Relaxed crystal structures

LaIr3Si2 (Imma), relaxed in r2SCAN:
{"group": "Imma", "cell": {"a": 7.189, "b": 9.831, "c": 5.648}, "sites": [["La", "4e", 0, 0.25, 0.7779], ["Ir", "4c", 0.25, 0.25, 0.25], ["Ir", "8f", 0.2202, 0, 0], ["Si", "8h", 0, 0.0786, 0.2975]]}

LaOs3Si2 (P6/mmm), relaxed in r2SCAN:
{"group": "P6/mmm", "cell": {"a": 5.954, "c": 3.309}, "sites": [["La", "1a", 0, 0, 0], ["Si", "2c", "1/3", "2/3", 0], ["Os", "3g", 0.5, 0, 0.5]]}

LaRuIr2Si2 (Imma), relaxed in r2SCAN:
{"group": "Imma", "cell": {"a": 7.08, "b": 9.995, "c": 5.629}, "sites": [["La", "4e", 0, 0.25, 0.7827], ["Ru", "4c", 0.25, 0.25, 0.25], ["Ir", "8f", 0.2199, 0, 0], ["Si", "8h", 0, 0.0795, 0.2989]]}

LaRu3Ga2 (P6/mmm), relaxed in r2SCAN:
{"group": "P6/mmm", "cell": {"a": 5.507, "c": 4.037}, "sites": [["La", "1a", 0, 0, 0], ["Ga", "2c", "1/3", "2/3", 0], ["Ru", "3g", 0.5, 0, 0.5]]}

LaRu3Ga2 (P6/mmm), no spin, relaxed in r2SCAN:
{"group": "P6/mmm", "cell": {"a": 5.551, "c": 3.94}, "sites": [["La", "1a", 0, 0, 0], ["Ga", "2c", "1/3", "2/3", 0], ["Ru", "3g", 0.5, 0, 0.5]]}

La2Ru3Zn14 (R-3m), relaxed in r2SCAN:
{"group": "R-3m", "cell": {"a": 8.976, "c": 13.306}, "sites": [["La", "6c", 0, 0, 0.331], ["Zn", "6c", 0, 0, 0.1025], ["Ru", "9d", 0.5, 0, 0.5], ["Zn", "18f", 0.2847, 0, 0], ["Zn", "18h", 0.4993, 0.5007, 0.1556]]}

LaIr3Si2 (Cccm), relaxed in r2SCAN:
{"group": "Cccm", "cell": {"a": 5.666, "b": 9.816, "c": 7.193}, "sites": [["La", "4c", 0, 0, 0], ["Ir", "4b", 0, 0.5, 0.25], ["Ir", "8k", 0.25, 0.25, 0.2764], ["Si", "8l", 0.0384, 0.3301, 0]]}

LaRu3Si2 (Cccm), relaxed in r2SCAN:
{"group": "Cccm", "cell": {"a": 5.705, "b": 9.944, "c": 6.987}, "sites": [["La", "4c", 0, 0, 0], ["Ru", "4b", 0, 0.5, 0.25], ["Ru", "8k", 0.25, 0.25, 0.2785], ["Si", "8l", 0.0405, 0.3288, 0]]}
